Relaxed point defects in Fe4Pt (I4/m)

Each is one defect in a periodic cell, named by the atoms that it adds and removes. Nearby atoms may have rearranged, and its site needn't be the most stable one. Unless it was free, the lattice is the bulk crystal's, which may come from another functional.

One interstitial Be atom (BeFe60Pt15, net moment 177.4 μB), relaxed in r2SCAN with the lattice free:
76
Lattice="0 0 -8.8027 3.3324 9.9698 13.2041 9.8308 -3.2678 -13.2041" pbc="T T T"
Fe 9.155 -1.193 -17.619
Fe 7.269 -2.042 -16.128
Be 8.809 -2.653 -14.679
Fe 9.296 -0.759 -14.679
Fe 10.59 1.359 -14.679
Fe 7.269 -2.042 -13.23
Fe 4.546 -0.69 -13.219
Fe 8.577 0.838 -13.139
Fe 11.912 4.016 -11.781
Fe 9.155 -1.193 -11.738
Pt 6.56 0.016 -11.741
Fe 10.562 1.322 -11.732
Fe 7.247 -2.028 -10.277
Fe 4.511 -0.68 -10.277
Fe 8.596 0.746 -10.277
Pt 9.838 3.327 -10.277
Pt 6.56 0.016 -8.814
Fe 3.97 1.263 -8.814
Fe 10.562 1.322 -8.823
Fe 7.797 2.681 -8.829
Fe 11.912 4.016 -8.774
Fe 8.577 0.838 -7.415
Fe 5.889 2.076 -7.35
Fe 4.546 -0.69 -7.336
Fe 2.082 0.712 -7.305
Pt 9.848 3.357 -7.343
Fe 11.095 5.959 -7.329
Pt 6.587 0.043 -5.876
Fe 4.014 1.276 -5.876
Fe 7.805 2.68 -5.876
Fe 5.345 4.044 -5.876
Fe 11.897 4.045 -5.876
Fe 9.165 5.409 -5.876
Pt 13.158 6.694 -5.876
Fe 2.082 0.712 -4.447
Fe 5.889 2.076 -4.402
Pt 3.327 3.323 -4.422
Pt 9.848 3.357 -4.409
Fe 7.256 4.62 -4.416
Fe 11.095 5.959 -4.423
Fe 1.309 2.642 -2.976
Fe 9.135 5.391 -2.972
Fe 3.97 1.263 -2.938
Fe 7.797 2.681 -2.923
Fe 5.34 4.035 -2.949
Pt 6.603 6.67 -2.947
Fe 1.958 0.698 -1.475
Fe 5.871 2.066 -1.475
Pt 3.32 3.313 -1.475
Fe 7.258 4.629 -1.475
Fe 10.99 5.689 -1.475
Fe 4.583 5.92 -1.475
Fe 8.651 7.356 -1.475
Fe 1.309 2.642 0.026
Fe 5.34 4.035 0
Fe 2.643 5.357 -0.009
Fe 9.135 5.391 0.022
Pt 6.603 6.67 -0.002
Pt 3.327 3.323 1.472
Fe 7.256 4.62 1.467
Fe 4.567 5.957 1.466
Fe 8.641 7.379 1.461
Fe 5.917 8.719 1.451
Fe 1.269 2.631 2.927
Fe 2.635 5.375 2.927
Pt 6.594 6.686 2.927
Fe 3.982 7.959 2.927
Fe 4.567 5.957 4.387
Fe 8.641 7.379 4.393
Fe 5.917 8.719 4.402
Pt 3.387 9.907 4.588
Fe 2.643 5.357 5.862
Fe 4.028 7.857 5.905
Fe 5.94 8.713 7.328
Fe 4.028 7.857 8.751
Pt 3.387 9.907 10.068
